Relaxed surfaces of RuCuTi2 (P4/mmm)

Miller indices refer to the conventional cell with roughly a = 4.3 Å, c = 3.1 Å. A slab's termination, or an adsorbate's site, needn't be the most stable one. Unless it was free, the lattice is the bulk crystal's, which may come from another functional.

A (100) slab (4 Cu, 4 Ru and 8 Ti atoms), relaxed in r2SCAN with the first 8 atoms held:
16
Lattice="3.0701 0 0 0 4.3218 0 0 0 29.8263" pbc="T T F"
Ti 1.535 0 11.672
Cu 0 2.161 11.672
Ru 0 0 13.833
Ti 1.535 2.161 13.833
Ti 1.535 0 15.994
Cu 0 2.161 15.994
Ru 0 0 18.154
Ti 1.535 2.161 18.154
Ti 1.535 0 7.345
Cu 0 2.161 7.483
Ru 0 0 9.436
Ti 1.535 2.161 9.537
Ti 1.535 0 20.339
Cu 0 2.161 20.351
Ru 0 0 22.274
Ti 1.535 2.161 22.578

A (111) slab (7 Cu, 7 Ru and 14 Ti atoms), relaxed in r2SCAN with the first 12 atoms held:
28
Lattice="5.3013 0 0 1.778 4.9942 0 0 0 27.6952" pbc="T T F"
Ru 3.523 2.486 11.682
Ti 6.174 2.486 11.682
Ti 4.412 4.983 11.682
Cu 7.063 4.983 11.682
Ru 1.745 1.231 13.848
Ti 4.396 1.231 13.848
Ti 2.634 3.728 13.848
Cu 5.285 3.728 13.848
Cu 3.507 2.474 16.013
Ti 6.158 2.474 16.013
Ti 4.396 4.971 16.013
Ru 7.047 4.971 16.013
Ti 2.682 0.001 7.322
Ti 0.9 2.526 7.322
Ru 0.066 0.047 7.513
Cu 3.542 2.499 7.527
Ti 4.48 1.228 9.513
Cu 1.882 1.328 9.47
Ru 5.289 3.731 9.478
Ti 2.659 3.808 9.513
Cu 1.608 1.135 18.226
Ti 4.312 1.235 18.182
Ti 2.609 3.648 18.182
Ru 5.281 3.725 18.217
Ru 3.424 2.416 20.183
Cu 7.028 4.958 20.169
Ti 6.11 2.462 20.373
Ti 4.369 4.931 20.373

A (101) slab (6 Cu, 6 Ru and 12 Ti atoms), relaxed in r2SCAN with the first 8 atoms held:
24
Lattice="4.3218 0 0 0 5.3013 0 0 0 28.4657" pbc="T T F"
Ti 0 0.905 12.356
Ru 0 3.556 12.356
Cu 2.161 1.794 13.607
Ti 2.161 4.445 13.607
Ru 0 0.033 14.859
Ti 0 2.683 14.859
Ti 2.161 0.922 16.11
Cu 2.161 3.572 16.11
Ti 0 2.506 7.452
Ru 0 0.045 7.567
Ti 2.161 0.795 8.542
Cu 2.161 3.41 8.585
Ti 0 4.449 9.826
Ru 0 1.812 9.864
Cu 2.161 0.059 11.097
Ti 2.161 2.683 11.1
Ru 0 1.783 17.388
Ti 0 4.455 17.359
Cu 2.161 0.049 18.603
Ti 2.161 2.715 18.596
Ru 0 3.671 19.835
Ti 0 0.919 19.9
Cu 2.161 1.809 20.891
Ti 2.161 4.397 21.051

A (311) slab (9 Cu, 9 Ru and 18 Ti atoms), relaxed in r2SCAN with the first 12 atoms held:
36
Lattice="5.3013 0 0 -0.0326 8.6635 0 0 0 24.6884" pbc="T T F"
Ti 2.634 2.176 11.096
Cu 5.285 2.176 11.096
Ti 2.618 6.508 11.096
Ru 5.269 6.508 11.096
Ti 0.873 0.013 12.344
Ru 3.523 0.013 12.344
Ti 0.856 4.345 12.344
Cu 3.507 4.345 12.344
Ru 1.745 2.182 13.593
Ti 4.396 2.182 13.593
Cu 1.729 6.514 13.593
Ti 4.38 6.514 13.593
Ti 2.613 0.114 7.377
Ti 2.604 4.204 7.481
Cu 5.193 4.335 7.56
Ru 0.045 8.631 7.591
Ti 0.812 2.13 8.544
Ru 3.406 2.17 8.64
Ti 0.844 6.533 8.573
Cu 3.471 6.495 8.57
Ti 4.462 0.002 9.808
Ru 1.751 4.357 9.824
Ti 4.382 4.346 9.878
Cu 1.831 8.661 9.879
Cu 5.183 0.029 14.81
Ti 2.632 4.344 14.81
Ti 2.584 0.024 14.881
Ru 5.263 4.333 14.864
Ru 3.608 6.52 16.048
Ti 0.869 2.157 16.115
Cu 3.543 2.195 16.119
Ti 0.901 6.56 16.144
Ru 1.668 0.059 17.098
Cu 1.821 4.355 17.128
Ti 4.41 4.486 17.207
Ti 4.401 8.576 17.311

A (211) slab (7 Cu, 7 Ru and 14 Ti atoms), relaxed in r2SCAN with the first 12 atoms held:
28
Lattice="5.3013 0 0 1.7453 6.6132 0 0 0 25.3316" pbc="T T F"
Cu 3.507 3.324 10.621
Ti 6.158 3.324 10.621
Ru 1.745 0.965 11.439
Ti 4.396 0.965 11.439
Cu 1.729 5.218 12.257
Ti 4.38 5.218 12.257
Ti 2.618 2.859 13.075
Ru 5.269 2.859 13.075
Ti 0.856 0.5 13.893
Cu 3.507 0.5 13.893
Ru 3.491 4.754 14.71
Ti 6.141 4.754 14.71
Ti 6.108 6.026 7.482
Cu 3.435 6.086 7.559
Ti 4.4 3.735 8.144
Ru 1.72 3.855 8.332
Ti 2.612 1.474 8.926
Cu 5.302 1.372 8.97
Ti 2.606 5.653 9.84
Ru 5.231 5.705 9.79
Cu 1.589 2.424 15.535
Ti 4.284 2.37 15.55
Ru 0.03 0.063 16.297
Ti 2.635 0.038 16.402
Cu 5.289 4.195 17.016
Ti 2.576 4.325 17.16
Ru 3.327 2.05 17.725
Ti 0.846 1.789 17.926
